Relaxed crystal structures

ZrP2S6 (P42/m), relaxed in r2SCAN+rVV10:
{"group": "P4_2/m", "cell": {"a": 6.694, "c": 9.523}, "sites": [["Zr", "2e", 0, 0, 0.25], ["P", "4j", 0.0578, 0.343, 0], ["S", "4j", 0.1841, 0.8407, 0], ["S", "8k", 0.2135, 0.3083, 0.1789]]}

PdP8 (C2/m), relaxed in r2SCAN+rVV10:
{"group": "C2/m", "cell": {"a": 15.191, "b": 3.382, "c": 6.721, "beta": 88.22}, "sites": [["Pd", "2a", 0, 0, 0], ["P", "4i", 0.093, 0.5, 0.1069], ["P", "4i", 0.2146, 0.5, 0.9244], ["P", "4i", 0.1363, 0.5, 0.4182], ["P", "4i", 0.065, 0, 0.5722]]}

NiP8 (C2/m), relaxed in r2SCAN+rVV10:
{"group": "C2/m", "cell": {"a": 14.765, "b": 3.347, "c": 6.428, "beta": 88.84}, "sites": [["Ni", "2a", 0, 0, 0], ["P", "4i", 0.086, 0.5, 0.0976], ["P", "4i", 0.215, 0.5, 0.9168], ["P", "4i", 0.1379, 0.5, 0.422], ["P", "4i", 0.0647, 0, 0.5836]]}

NiP8 (Cm), relaxed in r2SCAN+rVV10:
{"group": "Cm", "cell": {"a": 14.763, "b": 3.34, "c": 6.377, "beta": 88.74}, "sites": [["Ni", "2a", 0.99, 0, 0.062], ["P", "2a", 0.0854, 0.5, 0.1075], ["P", "2a", 0.9143, 0.5, 0.9214], ["P", "2a", 0.211, 0.5, 0.9058], ["P", "2a", 0.7796, 0.5, 0.0768], ["P", "2a", 0.1514, 0.5, 0.4178], ["P", "2a", 0.8757, 0.5, 0.5786], ["P", "2a", 0.0812, 0, 0.5847], ["P", "2a", 0.9512, 0, 0.4179]]}

NiP8 (C2/m), relaxed in r2SCAN+rVV10:
{"group": "C2/m", "cell": {"a": 14.685, "b": 3.338, "c": 12.991, "beta": 90.88}, "sites": [["Ni", "4i", 0.0199, 0, 0.2881], ["P", "4i", 0.0637, 0, 0.4545], ["P", "4i", 0.07, 0, 0.97], ["P", "4i", 0.2687, 0, 0.7065], ["P", "4i", 0.3009, 0, 0.2095], ["P", "4i", 0.3606, 0, 0.4683], ["P", "4i", 0.3626, 0, 0.9457], ["P", "4i", 0.4049, 0, 0.7812], ["P", "4i", 0.4246, 0, 0.3111]]}

NiP8 (C2/m), relaxed in r2SCAN:
{"group": "C2/m", "cell": {"a": 14.766, "b": 3.345, "c": 13.147, "beta": 90.96}, "sites": [["Ni", "4i", 0.0199, 0, 0.2898], ["P", "4i", 0.0633, 0, 0.4552], ["P", "4i", 0.0705, 0, 0.9733], ["P", "4i", 0.2688, 0, 0.7058], ["P", "4i", 0.3013, 0, 0.2122], ["P", "4i", 0.3618, 0, 0.4682], ["P", "4i", 0.364, 0, 0.9421], ["P", "4i", 0.4051, 0, 0.779], ["P", "4i", 0.4247, 0, 0.3125]]}

NiAsP7 (C2/m), relaxed in r2SCAN+rVV10:
{"group": "C2/m", "cell": {"a": 14.944, "b": 3.376, "c": 13.029, "beta": 91.21}, "sites": [["Ni", "4i", 0.0201, 0, 0.2895], ["P", "4i", 0.0628, 0, 0.4553], ["P", "4i", 0.0692, 0, 0.9724], ["P", "4i", 0.272, 0, 0.7035], ["As", "4i", 0.2984, 0, 0.203], ["P", "4i", 0.3635, 0, 0.4669], ["P", "4i", 0.3661, 0, 0.9421], ["P", "4i", 0.4065, 0, 0.7777], ["P", "4i", 0.4273, 0, 0.3115]]}
